Relaxed surfaces of NbRb3O4 (P213)

Miller indices refer to the conventional cell with roughly a = 8.9 Å. A slab's termination, or an adsorbate's site, needn't be the most stable one. Unless it was free, the lattice is the bulk crystal's, which may come from another functional.

A (110) slab (8 Nb, 32 O and 24 Rb atoms), relaxed in r2SCAN with the first 26 atoms held:
64
Lattice="8.8766 0 0 0 12.5534 0 0 0 28.1222" pbc="T T F"
Rb 6.944 3.138 12.087
Nb 8.761 0 12.329
Rb 2.293 9.415 12.387
Rb 4.203 0.332 12.492
Rb 2.145 3.243 12.492
Nb 0.115 6.113 12.492
O 7.932 7.613 12.492
Rb 6.371 9.82 12.492
O 1.906 6.577 12.681
O 6.97 0.189 12.792
Rb 4.673 6.277 12.824
O 0.945 0 13.828
O 8.531 4.984 13.895
O 4.093 10.708 14.227
O 5.383 3.138 14.294
O 2.532 2.949 15.33
Rb 0.235 9.415 15.298
O 6.345 9.115 15.441
Rb 8.642 2.806 15.63
Rb 1.933 5.872 15.63
O 3.494 8.079 15.63
Nb 4.554 9.578 15.63
Rb 6.584 12.449 15.63
Rb 6.731 6.277 15.735
Nb 4.323 3.138 15.794
Rb 2.506 0 16.035
O 3.028 3.823 8.396
O 5.954 9.601 8.589
O 6.138 3.183 8.831
O 2.717 9.202 8.827
Rb 0.237 3.183 8.969
Rb 8.637 9.084 9.429
Rb 2.121 12.162 9.426
Rb 6.247 12.533 9.445
Nb 4.383 3.187 9.465
Rb 6.42 6.046 9.516
Nb 4.41 9.368 9.586
Rb 2.518 6.258 9.691
O 3.972 1.48 10.068
O 4.658 7.894 10.69
O 4.294 10.86 10.683
O 8.795 5.238 10.847
O 4.417 4.365 10.915
O 0.342 1.412 11.201
O 0.108 10.983 11.34
O 4.546 4.709 16.782
O 4.78 1.726 16.921
O 8.855 11.326 17.207
O 4.356 10.454 17.275
O 8.733 4.832 17.439
O 0.22 7.797 17.432
O 8.41 1.658 18.054
Rb 6.957 9.434 18.431
Nb 8.848 6.324 18.536
Rb 1.982 9.646 18.606
Rb 1.808 3.159 18.677
Rb 6.56 3.53 18.696
Rb 4.198 6.608 18.694
Nb 8.822 12.505 18.658
Rb 4.675 12.509 19.153
O 7.156 6.49 19.296
O 1.699 12.509 19.292
O 1.516 6.091 19.533
O 7.466 11.869 19.727

A (221) slab (16 Nb, 64 O and 48 Rb atoms), relaxed in r2SCAN with the first 58 atoms held:
128
Lattice="12.5534 0 0 6.2767 18.8302 0 0 0 29.8416" pbc="T T F"
O 10.751 8.524 12.308
Rb 6.277 7.458 12.361
O 13.846 13.852 12.352
Rb 18.498 18.609 12.545
O 7.38 4.641 12.575
Nb 3.138 9.252 12.739
Nb 9.252 9.524 12.662
O 6.277 15.091 12.718
Rb 6.277 0.111 13.015
O 11.15 4.941 12.999
Rb 9.415 2.497 13.077
O 1.592 4.626 13.088
O 9.715 11.275 13.081
Rb 2.733 1.822 13.268
Rb 6.381 11.438 13.338
Rb 12.553 11.542 13.486
O 12.365 2.287 13.75
O 14.099 9.121 13.69
O 4.941 3.294 13.788
Nb 12.553 4.13 13.91
Rb 9.415 13.932 13.868
O 4.542 9.31 13.957
Rb 16.024 13.378 14.024
Nb 6.44 4.293 14.141
O 8.311 8.81 14.098
O 8.122 17.926 14.144
O 9.415 0.29 14.637
Rb 12.959 15.422 14.747
O 15.881 16.087 14.664
Rb 9.311 6.207 14.818
Rb 3.138 6.381 14.769
O 5.977 5.919 14.916
O 7.569 3.391 15.311
Rb 6.277 15.827 15.32
O 10.751 16.893 15.267
Rb 12.221 8.147 15.504
O 7.38 13.01 15.534
Nb 9.252 17.893 15.621
O 12.553 4.63 15.677
Nb 15.692 17.621 15.698
O 3.438 0.814 16.04
Rb 6.277 8.48 15.974
Rb 9.415 10.866 16.035
O 14.146 12.995 16.047
O 11.15 13.31 15.958
Rb 15.287 10.191 16.226
Rb 12.658 0.976 16.297
Rb 6.277 1.081 16.445
O 14.099 17.49 16.649
O 12.365 10.656 16.709
O 4.941 11.663 16.747
Rb 3.138 3.471 16.827
Nb 12.553 12.499 16.869
O 17.095 17.679 16.916
Rb 9.747 2.917 16.983
O 14.399 7.465 17.103
Nb 6.44 12.662 17.1
O 8.311 17.179 17.057
O 8.662 0.342 8.222
Rb 15.655 16.506 8.272
O 9.724 18.461 8.576
Rb 10.085 15.661 8.712
Rb 6.768 17.681 8.94
O 2.937 2.739 9.427
Rb 12.626 18.09 9.384
O 13.6 15.127 9.565
Nb 9.405 1.11 9.723
O 9.536 2.969 9.81
Nb 3.216 0.964 9.865
O 11.058 0.34 10.062
Rb 5.594 10.262 10.101
O 7.842 15.285 10.132
O 17.352 15.464 10.11
Rb 15.64 13.063 10.272
Rb 12.625 2.73 10.456
Rb 6.543 2.908 10.539
Rb 9.042 12.323 10.503
O 6.157 12.811 10.746
O 1.733 0.447 10.847
O 11.05 14.117 10.942
Nb 6.27 14.669 10.936
O 4.69 0.878 10.988
Rb 9.499 5.549 11.007
O 8.224 0.628 11.083
O 8.018 9.58 11.238
Nb 12.741 14.833 11.195
Rb 3.576 4.799 11.357
O 3.407 7.693 11.74
O 15.863 10.765 11.673
O 12.482 16.505 11.919
Rb 12.974 7.139 11.962
Rb 9.471 16.887 12.022
Rb 15.592 16.853 12.051
O 10.105 8.264 17.107
O 9.36 5.441 17.695
Rb 6.456 5.032 17.849
O 5.934 14.291 17.847
Rb 9.292 14.298 17.783
Rb 15.736 13.676 18.135
Rb 12.446 5.36 18.24
O 7.642 11.78 18.178
O 0.889 2.668 18.252
O 3.863 5.705 18.41
Nb 9.33 7.168 18.381
Rb 12.317 16.47 18.372
O 5.013 2.491 18.63
Nb 2.893 7.276 18.621
O 7.545 7.596 18.58
O 3.94 8.792 18.646
O 12.617 13.2 18.562
O 7.995 2.153 18.826
Rb 6.258 16.898 18.892
Rb 3.144 0.475 19.109
Rb 12.298 9.154 19.081
Rb 15.573 18.618 19.294
Rb 6.256 9.723 19.562
O 11.85 0.625 19.698
Nb 6.38 1.826 19.705
O 12.414 18.8 19.777
Nb 12.787 2.223 19.938
O 10.372 7.189 19.925
O 14.244 7.121 20.041
O 11.728 3.664 20.496
Rb 9.034 4.124 20.613
Rb 3.71 4.02 20.738
O 1.742 2.007 20.955
O 6.389 2.818 21.232
Rb 12.297 6.094 21.612

A (111) slab (8 Nb, 32 O and 24 Rb atoms), relaxed in r2SCAN with the first 28 atoms held:
64
Lattice="12.5534 0 0 6.2767 10.8716 0 0 0 26.6925" pbc="T T F"
O 13.846 2.531 11.595
O 7.823 8.486 11.595
O 15.992 10.725 11.595
O 12.254 5.071 11.903
Rb 15.587 5.375 11.887
Rb 9.415 5.556 11.887
O 14.588 8.076 11.903
O 10.819 8.596 11.903
Rb 12.658 10.811 11.887
Rb 0 0 12.057
O 6.277 3.624 12.284
Rb 3.471 1.62 13.075
Rb 9.415 2.196 13.075
Rb 5.944 7.056 13.075
Rb 12.553 7.248 13.618
Rb 12.959 3.39 14.326
Rb 9.01 8.826 14.326
Rb 15.692 9.527 14.326
O 7.38 0.855 14.428
O 3.327 4.052 14.428
O 8.122 5.964 14.428
O 1.592 0.701 14.917
O 11.15 1.028 14.917
O 6.088 9.142 14.917
Rb 6.277 3.624 14.988
O 10.751 4.664 15.228
O 15.692 6.978 15.228
O 11.217 10.1 15.228
Rb 10.083 5.021 8.463
Rb 15.717 6.222 8.463
Rb 11.86 10.501 8.463
Rb 9.015 1.527 9.417
Rb 3.092 2.301 9.417
O 13.688 4.612 9.364
Rb 6.723 7.044 9.417
O 9.704 7.583 9.364
O 14.269 9.548 9.364
O 6.11 1.879 9.802
O 7.871 4.352 9.802
O 4.849 4.64 9.802
O 11.166 3.02 10.034
O 16.908 8.161 10.034
O 9.585 10.563 10.034
Rb 12.553 7.248 10.142
Nb 6.277 3.624 10.457
Nb 12.728 3.742 10.724
Nb 9.431 8.849 10.724
Nb 15.502 9.151 10.724
Nb 0 0 15.58
Nb 6.47 0.059 15.869
Nb 3.093 5.239 15.869
Nb 9.267 5.573 15.869
O 13.987 4.934 16.574
O 9.833 7.163 16.574
O 13.841 9.646 16.574
O 5.908 1.377 17.058
O 8.407 4.428 17.058
O 4.515 5.067 17.058
Rb 3.176 0.747 17.174
Rb 10.319 2.377 17.174
Rb 12.553 7.248 17.23
Rb 5.335 7.748 17.174
O 0 0 17.396
Rb 6.277 3.624 18.491

A (100) slab (8 Nb, 32 O and 24 Rb atoms), relaxed in r2SCAN with the first 34 atoms held:
64
Lattice="8.8766 0 0 0 8.8766 0 0 0 33.5055" pbc="T T F"
Rb 2.293 6.584 12.241
Rb 6.584 2.145 12.388
Rb 2.506 2.506 12.601
O 4.093 8.798 12.627
O 7.932 5.383 13.589
O 8.798 2.532 14.188
Rb 0.235 8.642 14.299
Nb 4.554 0.115 14.418
O 1.906 4.784 14.455
Nb 0.115 4.323 14.649
O 6.345 8.531 14.612
Rb 4.673 4.673 14.769
O 4.36 1.906 14.879
O 3.494 7.932 15.478
O 8.531 4.517 16.44
Rb 6.944 1.933 16.466
Rb 2.145 2.293 16.679
Rb 6.731 6.731 16.827
Rb 1.933 6.371 17.039
O 0.346 0.078 17.065
O 5.383 3.494 18.027
O 4.517 6.345 18.626
Rb 4.203 0.235 18.737
O 2.532 4.093 18.893
Nb 8.761 8.761 18.856
O 6.97 0.346 19.05
Nb 4.323 4.554 19.087
Rb 8.642 4.203 19.207
O 0.078 6.97 19.317
O 0.945 0.945 19.917
O 4.784 4.36 20.878
Rb 6.371 6.944 20.905
Rb 2.293 6.584 21.117
Rb 6.584 2.145 21.265
Rb 1.939 6.162 8.168
Rb 6.507 6.737 8.361
O 1.18 0.022 8.568
O 5.991 4.059 9.272
Rb 8.63 3.118 9.478
O 2.894 3.609 9.648
O 4.16 6.352 9.727
O 7.263 0.362 9.892
Rb 3.685 0.558 9.873
O 8.807 6.633 9.97
Nb 0.094 8.497 10.003
Nb 4.428 4.539 10.134
O 0.935 0.211 11.539
O 4.647 4.361 11.967
Rb 6.404 6.918 12.022
Rb 2.473 2.48 21.483
O 4.23 8.799 21.539
O 7.942 4.65 21.966
Nb 4.449 0.1 23.371
O 0.07 2.194 23.536
Nb 8.783 4.059 23.502
O 1.613 4.8 23.613
Rb 5.192 4.997 23.633
O 4.716 1.914 23.779
O 5.982 8.047 23.858
Rb 0.246 7.557 24.028
O 2.885 8.497 24.234
O 7.697 4.46 24.937
Rb 2.37 2.299 25.144
Rb 6.938 1.723 25.338
